Relaxed point defects in Mg3S6In2 (P-3m1)

Each is one defect in a periodic cell, named by the atoms that it adds and removes. Nearby atoms may have rearranged, and its site needn't be the most stable one. Unless it was free, the lattice is the bulk crystal's, which may come from another functional.

Mg in place of one In atom (In13Mg22S42, charge -1), relaxed in r2SCAN+rVV10:
77
Lattice="7.6184 6.5977 0 -1.9046 9.8966 0 0 0 18.6469" pbc="T T T"
Mg 1.906 3.292 0.021
Mg -0.006 6.598 0.021
Mg 3.813 6.602 0.021
Mg -1.905 9.895 0.014
Mg 1.905 9.898 0.024
Mg 5.713 9.896 0.024
Mg 3.809 13.194 0.025
S 0.001 2.199 1.444
S 1.905 5.496 1.449
S 5.71 5.494 1.442
S 0.005 8.793 1.443
S 3.814 8.794 1.452
S 1.904 12.094 1.452
S 5.716 12.098 1.455
Mg 0 4.388 2.979
Mg 3.816 4.394 2.979
Mg 1.902 7.695 2.978
Mg 5.769 7.658 3.027
Mg -0.06 10.959 3.027
Mg 3.81 10.992 2.971
Mg 5.715 14.353 3.024
S 1.914 3.298 4.242
S 0.002 6.583 4.243
S 3.801 6.595 4.243
S 1.911 9.895 4.236
S 5.708 9.894 4.24
S 3.811 13.182 4.24
S 5.713 16.486 4.311
In 1.867 3.274 6.627
In -0.003 6.648 6.629
In 3.85 6.572 6.627
In 1.866 9.889 6.619
In 5.749 9.875 6.624
In 3.816 13.238 6.625
Mg 7.616 6.603 6.658
S 0.002 2.18 7.783
S 1.902 5.495 7.764
S 5.739 5.506 7.781
S -0.015 8.816 7.778
S 3.804 8.799 7.76
S 1.913 12.101 7.77
S 5.718 12.092 7.768
S -0.004 4.404 10.841
S 3.804 4.4 10.843
S 1.902 7.702 10.841
S 5.707 7.702 10.84
S 0.001 11.002 10.838
S 3.805 10.996 10.841
S 5.71 14.297 10.842
In 0 0.005 12.007
In 1.902 3.299 12.014
In -0.001 6.6 12.014
In 3.806 6.601 12.014
In 1.902 9.899 12.014
In 5.714 9.899 12.014
In 3.807 13.196 12.013
S 1.901 3.304 14.387
S -0.001 6.603 14.387
S 3.807 6.6 14.387
S 7.616 6.601 14.381
S 1.904 9.901 14.387
S 5.709 9.902 14.387
S 3.806 13.198 14.386
Mg -0.004 2.202 15.689
Mg 1.903 5.501 15.693
Mg 5.712 5.5 15.69
Mg -0.002 8.801 15.69
Mg 3.807 8.799 15.693
Mg 1.901 12.1 15.692
Mg 5.713 12.099 15.692
S -0.003 4.402 17.169
S 3.805 4.398 17.169
S 1.906 7.698 17.17
S 5.714 7.697 17.164
S -0.003 10.997 17.164
S 3.809 10.998 17.171
S 5.713 14.297 17.164

In in place of one S atom (In15Mg21S41, charge +1), relaxed in r2SCAN+rVV10:
77
Lattice="7.6184 6.5977 0 -1.9046 9.8966 0 0 0 18.6469" pbc="T T T"
Mg 3.912 6.523 0.009
Mg 0.126 6.567 0.006
Mg -1.798 9.854 0.027
S 0.074 2.16 1.434
S 1.995 5.466 1.443
S 1.965 12.063 1.441
S 5.801 5.413 1.507
S 0.138 8.776 1.496
S 3.908 8.757 1.526
S 5.802 12.041 1.491
Mg 3.851 10.986 2.611
Mg 3.9 4.347 2.942
Mg 0.148 4.332 2.963
Mg 2.031 7.622 2.974
Mg 5.87 7.617 2.985
Mg 0.065 10.979 2.952
Mg 5.841 14.22 2.957
S 2.06 3.247 4.209
S 0.103 6.556 4.237
S -1.757 9.777 4.234
S 3.908 6.523 4.272
S 2.1 9.895 4.448
S 3.926 13.036 4.367
S 6.168 9.648 4.512
In 4.352 10.617 5.663
In 1.303 3.135 6.512
In 7.439 7.265 6.507
In -0.38 6.721 6.569
In 3.37 6.721 6.599
In 3.434 13.677 6.686
In 1.398 10.095 6.829
S 3.5 8.999 7.626
S 5.261 12.161 7.582
S 1.483 5.435 7.675
S 5.523 5.995 7.726
S -0.456 8.885 7.798
S 1.583 12.39 7.767
In 6.142 9.626 8.669
S 3.954 4.303 10.847
S 2.042 7.59 10.82
S 0.136 10.9 10.845
S 5.84 14.197 10.845
S 3.993 10.884 10.904
S 0.115 4.289 10.967
S 5.843 7.63 10.977
In 0.138 6.544 12.042
In 2.047 9.776 12.014
In 3.954 13.115 12.048
In 2.089 3.177 12.052
In 3.905 6.47 12.056
In -1.732 9.775 12.056
In 5.846 9.805 12.216
S 2.007 3.25 14.416
S 0.102 6.556 14.41
S 3.911 6.557 14.42
S -1.804 9.847 14.421
S 2.012 9.849 14.387
S 3.916 13.143 14.418
S 5.815 9.853 14.547
Mg 0.125 2.139 15.731
Mg 2.005 5.457 15.692
Mg 5.809 5.451 15.702
Mg 3.884 8.744 15.731
Mg 0.107 8.756 15.692
Mg 2.006 12.042 15.697
Mg 5.819 12.084 15.734
S 3.91 4.349 17.187
S 0.106 4.369 17.197
S 5.803 7.622 17.22
S 2.01 7.655 17.194
S 0.101 10.948 17.186
S 3.902 10.946 17.221
S 5.828 14.255 17.217
Mg 1.975 3.268 18.631
Mg 1.977 9.837 18.628
Mg 5.835 9.83 18.626
Mg 3.902 13.174 18.619

In in place of one S atom (In15Mg21S41, charge +3), loosely relaxed in r2SCAN+rVV10:
77
Lattice="7.6184 6.5977 0 -1.9046 9.8966 0 0 0 18.6469" pbc="T T T"
S 3.698 8.843 1.418
S 1.993 12.151 1.409
S 1.93 5.421 1.509
S 5.753 5.425 1.49
S -0.037 8.7 1.504
S 5.738 11.953 1.472
S 0.001 1.926 1.928
Mg 5.325 7.591 2.611
Mg 0.389 10.87 2.606
Mg 5.698 14.084 2.793
Mg 3.855 4.347 2.927
Mg 3.82 10.999 2.939
Mg 0.03 4.534 2.994
Mg 1.885 7.648 2.991
S 3.824 6.514 4.277
S -0.053 6.692 4.313
S 1.937 9.878 4.267
S 3.845 13.191 4.282
In -0.009 1.554 4.46
S 1.863 3.255 4.496
S 5.77 9.879 4.495
In -0.005 6.634 6.701
In 3.82 6.666 6.67
In 1.893 9.962 6.663
In 3.82 13.234 6.671
In -0.006 0.034 6.788
In 1.927 3.378 6.955
In 5.697 9.99 6.955
S 5.692 5.53 7.845
S 0.018 8.845 7.843
S 1.918 5.629 7.899
S 3.75 8.822 7.879
S 1.974 12.113 7.896
S 5.715 12.226 7.935
S 0 2.255 8.042
S -0.015 4.424 10.845
S 3.788 4.421 10.825
S 1.889 7.725 10.837
S 5.71 7.72 10.842
S 3.808 11.001 10.84
S 5.714 14.342 10.828
S -0.005 11.019 10.853
In 1.894 3.322 12.008
In -0.013 6.623 11.99
In 3.799 6.624 11.984
In 7.611 6.626 12.022
In 1.898 9.915 12.007
In 5.711 9.913 12.017
In 3.809 13.22 11.954
S 3.81 13.212 14.336
S 0.006 0.017 14.409
S 1.889 3.3 14.392
S -0.004 6.589 14.374
S 3.823 6.608 14.369
S 1.879 9.899 14.391
S 5.725 9.89 14.399
Mg 1.912 5.508 15.568
Mg 5.728 5.497 15.588
Mg -0.015 8.774 15.609
Mg 3.803 8.796 15.575
Mg 1.911 12.114 15.558
Mg 5.7 12.105 15.566
Mg 0 2.198 15.662
S 3.858 4.427 17.132
S 3.768 11.012 17.118
S 0.009 4.329 17.25
S 1.884 7.665 17.164
S 5.729 14.247 17.179
S 5.729 7.708 17.27
S -0.037 11.011 17.278
Mg 2.044 3.384 18.486
Mg 3.767 6.575 18.506
Mg 1.899 9.864 18.456
Mg 5.582 9.953 18.461
Mg 3.832 13.186 18.505
Mg 0.027 6.533 18.562
Mg 5.714 16.393 18.584

In in place of one S atom (In15Mg21S41, charge -1), relaxed in r2SCAN+rVV10:
77
Lattice="7.6184 6.5977 0 -1.9046 9.8966 0 0 0 18.6469" pbc="T T T"
Mg 1.877 3.329 0.028
Mg -0.019 6.607 0.026
Mg 3.777 6.614 0.027
Mg 7.582 6.611 0.029
Mg 1.884 9.908 0.023
Mg 5.679 9.917 0.02
Mg 3.785 13.212 0.022
S -0.039 2.231 1.392
S 1.885 5.517 1.433
S 5.673 5.505 1.42
S -0.013 8.8 1.422
S 3.772 8.804 1.443
S 1.896 12.096 1.423
S 5.696 12.112 1.433
Mg -0.055 11.026 2.928
Mg -0.076 4.387 3.003
Mg 3.792 4.452 2.963
Mg 1.86 7.714 3.002
Mg 5.667 7.756 2.979
Mg 3.736 11.01 2.998
Mg 5.686 14.271 2.959
S 1.901 3.325 4.148
S 7.571 6.585 4.1
S -0.027 6.589 4.235
S 5.612 9.928 4.226
S 3.777 13.222 4.222
S 3.773 6.615 4.26
S 1.835 9.916 4.258
In 0.154 0.426 6.459
In 1.971 2.763 6.492
In 3.823 6.38 6.649
In 0.051 6.464 6.629
In 5.8 9.455 6.621
In 4.028 13.195 6.598
In 1.959 9.786 6.652
S 1.895 5.111 7.654
S 5.943 5.575 7.672
S -0.042 8.722 7.685
S 5.783 11.876 7.707
S 2.16 12.036 7.747
S 3.691 8.559 7.837
In 0.083 2.497 8.841
S 3.825 4.431 10.812
S 1.91 7.735 10.847
S 3.851 11.026 10.838
S 5.726 14.356 10.841
S 5.732 7.752 10.889
S 0.056 11.023 10.917
S 0.023 4.513 10.991
In 3.798 6.613 12.014
In 3.83 13.235 11.999
In 0.02 0.032 12.057
In 1.968 3.348 12.066
In 0.006 6.742 12.098
In 1.985 9.915 12.06
In 5.716 9.957 12.08
S 1.889 3.32 14.421
S 3.787 6.613 14.384
S 7.6 6.622 14.416
S 1.899 9.91 14.424
S 5.694 9.919 14.434
S 3.791 13.216 14.372
S -0.022 6.642 14.451
Mg -0.02 2.219 15.728
Mg 1.889 5.523 15.716
Mg 5.685 5.511 15.702
Mg -0.02 8.828 15.736
Mg 3.788 8.803 15.717
Mg 1.892 12.116 15.711
Mg 5.682 12.126 15.719
S -0.021 4.426 17.164
S 3.786 4.414 17.159
S 1.888 7.715 17.173
S 5.681 7.712 17.162
S -0.021 11.015 17.172
S 3.793 11.02 17.17
S 5.681 14.32 17.173

In in place of one S atom (In15Mg21S41, charge -3), loosely relaxed in r2SCAN+rVV10:
77
Lattice="7.6184 6.5977 0 -1.9046 9.8966 0 0 0 18.6469" pbc="T T T"
Mg 1.909 3.29 0.037
Mg 0.002 6.595 0.035
Mg 3.808 6.596 0.033
Mg 1.904 9.89 0.034
Mg 5.716 9.898 0.038
Mg 3.809 13.192 0.036
Mg 5.709 16.488 0.038
S 0.004 2.191 1.41
S 1.914 5.495 1.42
S 5.703 5.497 1.41
S -0.001 8.786 1.42
S 3.806 8.795 1.416
S 1.907 12.079 1.409
S 5.725 12.1 1.407
Mg 0.008 4.346 3.048
Mg 3.805 4.41 3.01
Mg 1.909 7.686 3.019
Mg 5.751 7.708 3.05
Mg 3.795 10.973 3.001
Mg 5.737 14.279 3.008
Mg -0.037 11 3.057
S 1.952 3.306 4.223
S 0.017 6.562 4.229
S 3.826 6.611 4.235
S 1.886 9.882 4.227
S 5.677 9.915 4.211
S 3.811 13.183 4.173
S 5.709 16.432 4.224
In 0.026 6.534 6.648
In 1.841 9.887 6.645
In 3.805 13.175 6.569
In -0.031 0.292 6.695
In 1.65 3.164 6.697
In 3.856 6.669 6.654
In 6.009 9.745 6.675
S 5.681 5.424 7.728
S 1.99 5.537 7.736
S -0.022 8.712 7.722
S 3.774 8.868 7.738
S 1.956 12.083 7.72
S 5.684 12.141 7.735
In 0.028 2.184 8.732
S 3.791 4.418 10.836
S -0.003 4.453 10.846
S 5.685 7.708 10.832
S 3.818 11.005 10.83
S 5.704 14.326 10.834
S 1.883 7.709 10.875
S 0.047 10.992 10.868
In -0.004 0.023 11.983
In 1.904 3.316 11.989
In 3.793 6.623 12.049
In 5.719 9.916 11.982
In 3.799 13.212 11.971
In -0.018 6.627 12.055
In 1.939 9.897 12.059
S 1.896 3.3 14.369
S -0.012 6.63 14.437
S 3.777 6.576 14.436
S 7.612 6.605 14.365
S 1.933 9.887 14.441
S 5.715 9.898 14.363
S 3.805 13.198 14.357
Mg -0.003 2.2 15.677
Mg 1.883 5.492 15.708
Mg 5.708 5.494 15.683
Mg -0.002 8.815 15.707
Mg 3.822 8.782 15.706
Mg 1.908 12.101 15.685
Mg 5.704 12.099 15.686
S 5.719 7.7 17.15
S -0.006 10.996 17.149
S -0.002 4.39 17.152
S 3.802 4.382 17.155
S 1.9 7.694 17.183
S 3.824 10.999 17.154
S 5.699 14.306 17.154

In in place of one S atom (In15Mg21S41, charge +2, atomic moments summing to 0.6 μB), loosely relaxed in r2SCAN+rVV10:
77
Lattice="7.6184 6.5977 0 -1.9046 9.8966 0 0 0 18.6469" pbc="T T T"
S 3.713 8.841 1.425
S 1.987 12.146 1.415
S 1.921 5.456 1.51
S 5.75 5.459 1.463
S -0.038 8.756 1.484
S 5.723 12.008 1.474
S 0.002 2.149 1.553
Mg 5.432 7.645 2.579
Mg 0.288 10.946 2.605
Mg 5.703 14.157 2.806
Mg 3.828 4.347 2.94
Mg 0.013 4.454 2.972
Mg 1.902 7.656 2.996
Mg 3.832 10.984 2.963
S 3.868 6.52 4.26
S -0.05 6.661 4.291
S 1.904 9.883 4.257
S 3.846 13.202 4.276
S 1.79 3.119 4.398
S 5.831 9.756 4.405
In -0.031 1.141 4.457
In -0.009 6.667 6.681
In 3.85 6.651 6.656
In 1.885 9.945 6.655
In 3.812 13.262 6.668
In 1.891 3.347 6.837
In 5.731 9.969 6.843
In -0.002 0.092 7.058
S 1.922 5.597 7.82
S 3.786 8.83 7.834
S 1.939 12.121 7.847
S 0.084 8.807 7.948
S 5.709 12.201 7.872
S 5.637 5.491 7.952
S 0 2.385 8.143
S 3.792 4.422 10.845
S 3.807 11.021 10.839
S -0.007 4.45 10.866
S 1.905 7.726 10.855
S 5.71 7.726 10.855
S -0.006 11.02 10.864
S 5.71 14.338 10.852
In 1.894 3.329 12.012
In -0.005 6.641 12.016
In 3.808 6.621 12.007
In 7.61 6.629 12.028
In 1.91 9.924 12.012
In 5.711 9.93 12.007
In 3.804 13.223 11.99
S -0.002 0.007 14.407
S 1.894 3.297 14.39
S -0.003 6.6 14.391
S 3.812 6.602 14.385
S 1.894 9.895 14.392
S 5.721 9.896 14.386
S 3.807 13.205 14.368
Mg -0.003 2.2 15.645
Mg 1.905 5.496 15.608
Mg 5.714 5.497 15.625
Mg -0.01 8.788 15.631
Mg 3.815 8.797 15.611
Mg 1.903 12.103 15.604
Mg 5.708 12.098 15.607
S 3.806 10.998 17.142
S 0.005 4.377 17.198
S 3.818 4.403 17.158
S 1.888 7.677 17.176
S 5.705 7.698 17.213
S -0.003 11 17.212
S 5.719 14.271 17.183
Mg 3.76 6.562 18.53
Mg 1.915 9.882 18.493
Mg 5.686 9.917 18.536
Mg 3.832 13.183 18.53
Mg 1.933 3.339 18.556
Mg 0.014 6.559 18.582
Mg 5.715 16.464 18.574

In in place of one S atom (In15Mg21S41, charge -2, atomic moments summing to 0.6 μB), loosely relaxed in r2SCAN+rVV10:
77
Lattice="7.6184 6.5977 0 -1.9046 9.8966 0 0 0 18.6469" pbc="T T T"
Mg 1.894 3.306 0.033
Mg -0.009 6.598 0.031
Mg 3.792 6.601 0.029
Mg 7.599 6.599 0.032
Mg 1.892 9.896 0.029
Mg 5.698 9.905 0.029
Mg 3.793 13.199 0.03
S -0.017 2.208 1.401
S 1.899 5.501 1.428
S 5.688 5.499 1.413
S -0.009 8.791 1.419
S 3.789 8.796 1.426
S 1.898 12.084 1.418
S 5.708 12.103 1.419
Mg -0.028 4.359 3.026
Mg 3.799 4.424 2.991
Mg 1.89 7.692 3.008
Mg 5.714 7.724 3.009
Mg -0.041 11.007 2.996
Mg 3.768 10.987 2.997
Mg 5.714 14.269 2.982
S 1.927 3.305 4.196
S -0.002 6.571 4.226
S 3.806 6.609 4.242
S 1.865 9.89 4.239
S 5.646 9.914 4.216
S 3.797 13.198 4.194
S 5.692 16.451 4.165
In 0.064 0.357 6.575
In 1.797 2.936 6.615
In 0.039 6.485 6.632
In 3.822 6.512 6.648
In 5.87 9.584 6.649
In 1.898 9.841 6.646
In 3.908 13.183 6.583
S 1.947 5.323 7.696
S 5.809 5.492 7.698
S -0.03 8.705 7.699
S 5.729 11.998 7.711
S 2.063 12.053 7.747
S 3.713 8.697 7.798
In 0.028 2.287 8.771
S 3.819 4.45 10.83
S 3.846 11.037 10.833
S 5.726 14.362 10.839
S 0.021 4.506 10.914
S 1.905 7.743 10.862
S 5.697 7.745 10.889
S 0.069 11.028 10.89
In 0.023 0.054 12.017
In 1.944 3.355 12.021
In 3.79 6.638 12.049
In 5.731 9.965 12.033
In 3.826 13.245 11.987
In 0.005 6.705 12.071
In 1.975 9.934 12.059
S 1.892 3.311 14.388
S -0.021 6.635 14.437
S 3.777 6.594 14.421
S 7.605 6.615 14.387
S 1.916 9.898 14.431
S 5.703 9.909 14.399
S 3.795 13.21 14.365
Mg -0.013 2.209 15.7
Mg 1.88 5.504 15.712
Mg 5.697 5.503 15.696
Mg -0.014 8.821 15.719
Mg 3.802 8.794 15.715
Mg 1.896 12.108 15.695
Mg 5.689 12.111 15.701
S -0.012 4.408 17.156
S 3.791 4.397 17.157
S 1.893 7.705 17.178
S 5.701 7.706 17.157
S -0.014 11.007 17.158
S 3.807 11.009 17.161
S 5.689 14.311 17.162

In in place of one Mg atom (In33Mg47S96, charge +1), relaxed in r2SCAN+rVV10:
176
Lattice="15.2368 0 0 7.6184 13.1955 0 0 0 18.6469" pbc="T T T"
In -0.001 0.001 0
Mg 3.85 0 0
Mg 7.618 0.001 0
Mg 11.385 0.002 0
Mg 1.925 3.336 -0.001
Mg 5.717 3.302 0.001
Mg 9.518 3.302 0.001
Mg 13.311 3.336 0
Mg 3.809 6.599 0
Mg 7.618 6.594 0.001
Mg 11.427 6.599 0
Mg 15.236 6.603 -0.001
Mg 5.692 9.862 0.001
Mg 9.543 9.861 0
Mg 13.336 9.895 -0.001
Mg 17.137 9.895 -0.001
S 3.798 2.194 1.462
S 7.617 2.196 1.459
S 11.436 2.194 1.462
S 15.235 2.19 1.469
S 5.71 5.5 1.46
S 9.525 5.499 1.46
S 13.337 5.497 1.471
S 17.134 5.496 1.47
S 7.618 8.807 1.462
S 11.428 8.803 1.471
S 15.236 8.797 1.469
S 19.043 8.803 1.471
S 9.514 12.099 1.469
S 13.326 12.091 1.471
S 17.145 12.091 1.47
S 20.958 12.099 1.47
Mg 1.927 1.112 3.002
Mg 5.717 1.101 2.964
Mg 9.516 1.101 2.963
Mg 13.307 1.114 3.002
Mg 3.812 4.4 2.963
Mg 7.617 4.397 2.962
Mg 11.422 4.401 2.964
Mg 15.235 4.452 3.001
Mg 5.712 7.691 2.964
Mg 9.522 7.691 2.964
Mg 13.333 7.699 2.97
Mg 17.137 7.698 2.97
Mg 7.615 10.967 3.002
Mg 11.473 10.968 3.001
Mg 15.236 10.992 2.97
Mg 18.998 10.969 3.001
S 5.71 3.296 4.247
S 9.523 3.297 4.247
S 7.617 6.598 4.247
S 11.427 6.597 4.249
S 19.043 6.597 4.248
S 7.617 13.194 4.245
S 15.235 13.193 4.248
S 13.336 3.31 4.253
S 17.134 3.309 4.252
S 15.235 6.62 4.273
S 9.534 9.894 4.252
S 13.351 9.884 4.273
S 17.12 9.884 4.273
S 20.935 9.894 4.253
S 11.433 13.183 4.253
S 19.037 13.184 4.252
In 0 0 6.618
In 7.619 0.001 6.622
In 5.716 3.3 6.621
In 9.522 3.3 6.621
In 13.335 3.301 6.628
In 17.14 3.301 6.628
In 3.81 6.598 6.622
In 7.619 6.596 6.621
In 11.427 6.598 6.622
In 15.237 6.598 6.647
In 9.526 9.898 6.628
In 13.333 9.897 6.647
In 17.142 9.897 6.647
In 20.948 9.898 6.628
In 11.429 13.193 6.628
In 19.046 13.193 6.628
S 3.809 2.2 7.796
S 7.618 2.198 7.798
S 11.426 2.2 7.797
S 15.237 2.195 7.803
S 5.712 5.498 7.798
S 9.523 5.498 7.798
S 13.325 5.498 7.808
S 17.148 5.498 7.808
S 7.618 8.796 7.797
S 11.424 8.791 7.808
S 15.236 8.797 7.822
S 19.049 8.791 7.808
S 9.519 12.098 7.803
S 13.335 12.102 7.808
S 17.138 12.102 7.808
S 20.953 12.097 7.803
S 1.901 1.1 10.844
S 5.716 1.095 10.839
S 9.519 1.095 10.838
S 13.335 1.099 10.844
S 3.805 4.406 10.839
S 7.617 4.4 10.825
S 11.431 4.406 10.839
S 5.706 7.699 10.839
S 9.529 7.699 10.839
S 13.331 7.699 10.849
S 17.142 7.699 10.849
S 7.618 11.002 10.844
S 15.236 10.999 10.849
S 15.236 4.401 10.851
S 11.428 10.997 10.851
S 19.045 10.998 10.851
In 3.808 0.004 12.019
In 7.617 0.001 12.026
In 11.425 0.004 12.019
In 15.235 0.001 12.029
In 1.906 3.3 12.019
In 5.712 3.3 12
In 9.521 3.3 11.999
In 13.328 3.299 12.019
In 7.617 6.599 12
In 11.427 6.6 12.025
In 15.236 6.601 12.026
In 19.044 6.6 12.026
In 5.714 9.896 12.019
In 9.52 9.896 12.019
In 13.333 9.897 12.026
In 17.138 9.897 12.026
S 3.817 0.013 14.395
S 7.619 0.005 14.399
S 11.42 0.014 14.394
S 15.237 0.004 14.403
S 1.918 3.304 14.394
S 5.734 3.313 14.375
S 9.503 3.313 14.374
S 13.32 3.303 14.395
S 3.811 6.601 14.399
S 7.619 6.577 14.374
S 11.427 6.6 14.398
S 15.237 6.599 14.4
S 5.72 9.888 14.395
S 9.518 9.887 14.394
S 13.331 9.901 14.4
S 17.144 9.901 14.4
Mg 3.856 2.228 15.646
Mg 11.381 2.229 15.646
Mg 15.238 2.231 15.646
Mg 7.619 8.745 15.646
Mg 9.547 12.084 15.645
Mg 20.926 12.086 15.645
Mg 7.618 2.205 15.677
Mg 5.717 5.499 15.677
Mg 9.52 5.499 15.677
Mg 13.332 5.507 15.683
Mg 17.143 5.506 15.683
Mg 11.432 8.797 15.683
Mg 15.238 8.8 15.685
Mg 19.042 8.797 15.684
Mg 13.338 12.096 15.684
Mg 17.137 12.097 15.683
S 1.897 1.098 17.177
S 5.709 1.106 17.177
S 9.528 1.106 17.176
S 13.34 1.097 17.178
S 3.811 4.394 17.176
S 7.618 4.4 17.178
S 11.426 4.394 17.176
S 15.236 4.39 17.185
S 5.72 7.701 17.177
S 9.517 7.701 17.176
S 13.33 7.698 17.187
S 17.145 7.697 17.187
S 7.62 11.007 17.178
S 11.418 11.003 17.185
S 15.238 11.001 17.187
S 19.056 11.004 17.185
